Relaxed structures: P-4m2 AlInP2(001) [zincblende (100)] on P4/nmm PrOBr(001)

2 cells of AlInP2(001) on 2 of PrOBr(001), with [110] along [110]; the film is strained by +2.6% and +2.6% in the plane and −2.9% along its normal. The learned potential PET-MAD placed the film on the substrate, for up to three pairs of terminations. DFT then relaxed up to 6 Å on each side of the interface, with the rest of the substrate held and the rest of the film rigid, and the same atoms of each slab alone.

The interface (8 Al, 12 Br, 8 In, 12 O, 16 P and 12 Pr atoms), relaxed in r2SCAN+rVV10:
68
Lattice="4.1023 4.1023 0 -4.1023 4.1023 0 0 0 56" pbc="T T F"
Br -2.051 4.104 6.794
Br 2.051 4.104 6.794
Pr 0.004 2.05 8.397
Pr 0.004 6.153 8.397
O -2.046 2.052 9.61
O -4.095 4.104 9.612
O 0.007 4.104 9.612
O -2.046 6.154 9.61
Pr -2.051 4.105 10.83
Pr 2.051 4.105 10.83
Br 0 2.051 12.339
Br 0 6.153 12.339
Br -2.051 4.102 14.351
Br 2.051 4.102 14.351
Pr 0 2.051 15.843
Pr 0 6.153 15.843
O 0 0 17.029
O -2.051 2.051 17.029
O 2.051 2.051 17.029
O 0 4.102 17.029
Pr -2.051 4.102 18.214
Pr 2.051 4.102 18.214
Br 0 2.051 19.706
Br 0 6.153 19.706
Br -2.051 4.102 21.718
Br 2.051 4.102 21.718
Pr -0.001 2.051 23.216
Pr 0.001 6.153 23.216
O 0 0 24.409
O -2.051 2.051 24.424
O 2.051 2.051 24.398
O 0 4.102 24.409
Pr -2.051 4.105 25.597
Pr 2.051 4.099 25.597
Br 0.031 2.051 27.096
Br -0.031 6.153 27.096
In -2.051 6.151 29.351
P -2.051 3.786 29.662
P 2.051 4.415 29.662
Al 0 4.1 30.976
Al 0 8.203 30.976
P 0.02 2.049 32.255
P -0.02 6.152 32.255
In -2.051 6.151 33.778
In 2.051 6.151 33.751
P -2.051 4.1 35.277
P 2.051 4.1 35.277
Al -4.102 4.102 36.531
Al 0.001 4.102 36.531
P -0.002 2.05 37.785
P -0.002 6.152 37.785
In 2.048 2.049 39.294
In 2.048 6.152 39.294
P -2.051 4.1 40.801
P 2.051 4.1 40.801
Al -4.102 4.102 42.056
Al 0.001 4.102 42.056
P -0.002 2.05 43.31
P -0.002 6.152 43.31
In 2.048 2.049 44.818
In 2.048 6.152 44.818
P -2.047 4.086 46.321
P 2.055 4.115 46.322
Al -4.097 4.106 47.602
Al 0.001 4.105 47.602
P 0.313 2.054 48.93
P -0.305 6.157 48.924
In 2.056 6.142 49.192

The strained slab of P-4m2 AlInP2(001) [zincblende (100)] alone (8 Al, 8 In and 16 P atoms), relaxed in r2SCAN+rVV10:
32
Lattice="4.1023 4.1023 0 -4.1023 4.1023 0 0 0 33.6" pbc="T T F"
In -2.051 6.15 6.857
P -2.051 3.789 7.162
P 2.051 4.408 7.161
Al 0 4.099 8.484
Al 0 8.201 8.484
P 0.012 2.047 9.76
P -0.011 6.15 9.76
In -2.051 6.149 11.277
In 2.051 6.149 11.262
P -2.05 4.098 12.78
P 2.052 4.098 12.78
Al 0.001 4.099 14.034
Al 0.001 8.202 14.034
P -0.002 2.047 15.289
P -0.002 6.15 15.289
In -2.054 6.15 16.797
In 2.049 6.15 16.797
P -2.05 4.098 18.305
P 2.052 4.098 18.305
Al 0.001 4.099 19.559
Al 0.001 8.202 19.559
P -0.002 2.047 20.813
P -0.002 6.15 20.813
In -2.054 6.15 22.322
In 2.049 6.15 22.322
P -2.047 4.084 23.824
P 2.055 4.113 23.825
Al -4.097 4.104 25.105
Al 0.002 4.103 25.105
P 0.314 2.052 26.433
P -0.305 6.155 26.427
In 2.056 6.14 26.696
